Relaxed structures: Fm-3m TbAs(100) on Fm-3m Au(111)

7 cells of TbAs(100) on 16 of Au(111), with [001] along [10-1]; the film is strained by −0.2% and −1.2% in the plane and +0.4% along its normal. The learned potential PET-MAD placed the film on the substrate, for up to three pairs of terminations. DFT then relaxed up to 6 Å on each side of the interface, with the rest of the substrate held and the rest of the film rigid, and the same atoms of each slab alone.

The interface (28 As, 80 Au and 28 Tb atoms), relaxed in r2SCAN+rVV10:
136
Lattice="-5.8147 0 0 -2.9074 -20.1427 0 0 0 34.56" pbc="T T F"
Au -5.813 -18.467 6.799
Au -2.906 -18.467 6.799
Au -7.267 -15.949 6.799
Au -4.359 -15.949 6.799
Au -5.813 -13.431 6.799
Au -2.906 -13.431 6.799
Au -7.267 -10.913 6.799
Au -4.359 -10.913 6.799
Au -5.813 -8.396 6.799
Au -2.906 -8.396 6.799
Au -4.359 -5.878 6.799
Au -1.452 -5.878 6.799
Au -5.813 -3.36 6.799
Au -2.906 -3.36 6.799
Au -4.36 -0.842 6.799
Au -1.452 -0.842 6.799
Au -7.268 -17.629 9.226
Au -4.361 -17.629 9.226
Au -5.814 -15.111 9.226
Au -2.907 -15.111 9.226
Au -7.268 -12.593 9.226
Au -4.361 -12.593 9.226
Au -5.814 -10.075 9.226
Au -2.907 -10.075 9.226
Au -4.361 -7.558 9.226
Au -1.454 -7.558 9.226
Au -5.814 -5.04 9.226
Au -2.907 -5.04 9.226
Au -4.361 -2.522 9.226
Au -1.454 -2.522 9.226
Au -5.814 -0.004 9.226
Au -2.907 -0.004 9.226
Au -7.268 -19.303 11.598
Au -4.361 -19.303 11.598
Au -5.815 -16.786 11.598
Au -2.907 -16.786 11.598
Au -7.268 -14.268 11.598
Au -4.361 -14.268 11.598
Au -5.815 -11.75 11.598
Au -2.907 -11.75 11.598
Au -4.361 -9.232 11.598
Au -1.454 -9.232 11.598
Au -5.815 -6.714 11.598
Au -2.907 -6.714 11.598
Au -4.361 -4.196 11.598
Au -1.454 -4.196 11.598
Au -5.815 -1.679 11.598
Au -2.907 -1.679 11.598
Au -5.805 -18.439 13.893
Au -7.287 -15.912 13.904
Au -5.802 -13.392 13.918
Au -7.287 -10.886 13.941
Au -4.364 -5.858 13.927
Au -2.903 -3.342 13.903
Au -4.375 -0.822 13.896
Au -2.965 -18.508 14.015
Au -4.309 -15.974 14.005
Au -2.962 -13.438 14.003
Au -4.328 -10.906 13.986
Au -5.811 -8.389 13.965
Au -2.913 -8.382 13.959
Au -1.435 -5.907 14.003
Au -5.857 -3.411 14.029
Au -1.405 -0.897 14.021
Au -5.833 -20.114 16.198
Au -7.246 -17.594 16.197
Au -5.831 -15.078 16.209
Au -7.261 -12.566 16.245
Au -4.344 -2.486 16.225
Au -5.82 -10.059 16.305
Au -4.356 -7.516 16.334
Au -2.903 -5 16.258
Au -1.444 -7.541 16.433
Au -8.7 -20.101 16.527
Au -4.385 -17.597 16.522
Au -2.892 -15.089 16.533
Au -4.367 -12.571 16.532
Au -2.911 -10.042 16.465
Au -5.806 -5.009 16.526
Au -1.461 -2.477 16.546
As -2.188 -8.845 18.891
As -5.094 -5.966 18.934
Tb -8.033 -17.477 19.006
As -5.113 -17.48 19.022
Tb -5.073 -14.607 19.006
As -2.175 -14.607 19.007
As -5.101 -11.726 18.956
Tb -2.199 -11.736 19.001
Tb -5.095 -8.848 18.987
Tb -2.184 -5.957 18.998
Tb -5.115 -3.079 19.01
As -2.2 -3.084 18.993
As -5.081 -0.208 19.021
Tb -2.161 -0.209 19.008
As -7.997 -17.477 21.898
Tb -5.092 -17.48 21.897
As -5.103 -14.599 21.893
Tb -2.194 -14.608 21.895
Tb -5.091 -11.73 21.884
As -2.182 -11.719 21.881
As -5.098 -8.844 21.867
Tb -2.19 -8.847 21.875
Tb -5.102 -5.962 21.881
As -2.195 -5.971 21.876
As -5.09 -3.092 21.891
Tb -2.184 -3.081 21.893
Tb -5.101 -0.207 21.898
As -2.196 -0.213 21.897
Tb -8.004 -17.479 24.8
As -5.097 -17.477 24.77
Tb -5.096 -14.601 24.8
As -2.19 -14.6 24.77
As -5.097 -11.722 24.77
Tb -2.189 -11.724 24.8
Tb -5.096 -8.846 24.8
As -2.19 -8.845 24.77
As -5.097 -5.967 24.77
Tb -2.189 -5.969 24.8
Tb -5.096 -3.091 24.8
As -2.19 -3.09 24.77
As -5.097 -0.212 24.77
Tb -2.189 -0.214 24.8
Tb -5.1 -17.477 27.596
Tb -2.192 -14.599 27.596
Tb -5.1 -11.722 27.596
Tb -2.192 -8.844 27.596
Tb -5.1 -5.967 27.596
Tb -2.192 -3.089 27.596
Tb -5.1 -0.212 27.596
As -8.005 -17.477 27.741
As -5.097 -14.599 27.741
As -2.19 -11.722 27.741
As -5.097 -8.844 27.741
As -2.19 -5.966 27.741
As -5.097 -3.089 27.741
As -2.19 -0.211 27.741

The strained slab of Fm-3m TbAs(100) alone (28 As and 28 Tb atoms), relaxed in r2SCAN+rVV10:
56
Lattice="-5.8147 0 0 -2.9074 -20.1427 0 0 0 22.4" pbc="T T F"
As -5.1 -17.476 6.792
As -2.193 -14.598 6.792
As -5.1 -11.721 6.792
As -2.193 -8.844 6.792
As -5.1 -5.966 6.792
As -2.193 -3.088 6.792
As -5.1 -0.211 6.792
Tb -8.01 -17.476 6.941
Tb -5.102 -14.599 6.941
Tb -2.195 -11.721 6.941
Tb -5.102 -8.844 6.941
Tb -2.195 -5.966 6.941
Tb -5.102 -3.089 6.941
Tb -2.195 -0.211 6.941
Tb -5.099 -17.478 9.73
Tb -2.192 -14.601 9.73
Tb -5.099 -11.723 9.73
Tb -2.192 -8.846 9.73
Tb -5.099 -5.968 9.73
Tb -2.192 -3.091 9.73
Tb -5.099 -0.213 9.73
As -8.007 -17.477 9.771
As -5.1 -14.599 9.771
As -2.192 -11.722 9.771
As -5.1 -8.844 9.771
As -2.192 -5.967 9.771
As -5.1 -3.089 9.771
As -2.192 -0.212 9.771
As -5.099 -17.481 12.636
As -2.192 -14.603 12.636
As -5.099 -11.726 12.636
As -2.192 -8.848 12.636
As -5.099 -5.971 12.636
As -2.192 -3.093 12.636
As -5.099 -0.215 12.636
Tb -8.006 -17.482 12.667
Tb -5.098 -14.604 12.667
Tb -2.191 -11.727 12.667
Tb -5.098 -8.849 12.667
Tb -2.191 -5.972 12.667
Tb -5.098 -3.094 12.667
Tb -2.191 -0.217 12.667
Tb -5.102 -17.48 15.463
Tb -2.194 -14.603 15.463
Tb -5.102 -11.725 15.463
Tb -2.194 -8.848 15.463
Tb -5.102 -5.97 15.463
Tb -2.194 -3.092 15.463
Tb -5.102 -0.215 15.463
As -8.007 -17.48 15.608
As -5.099 -14.602 15.608
As -2.192 -11.725 15.608
As -5.099 -8.847 15.608
As -2.192 -5.97 15.608
As -5.099 -3.092 15.608
As -2.192 -0.215 15.608
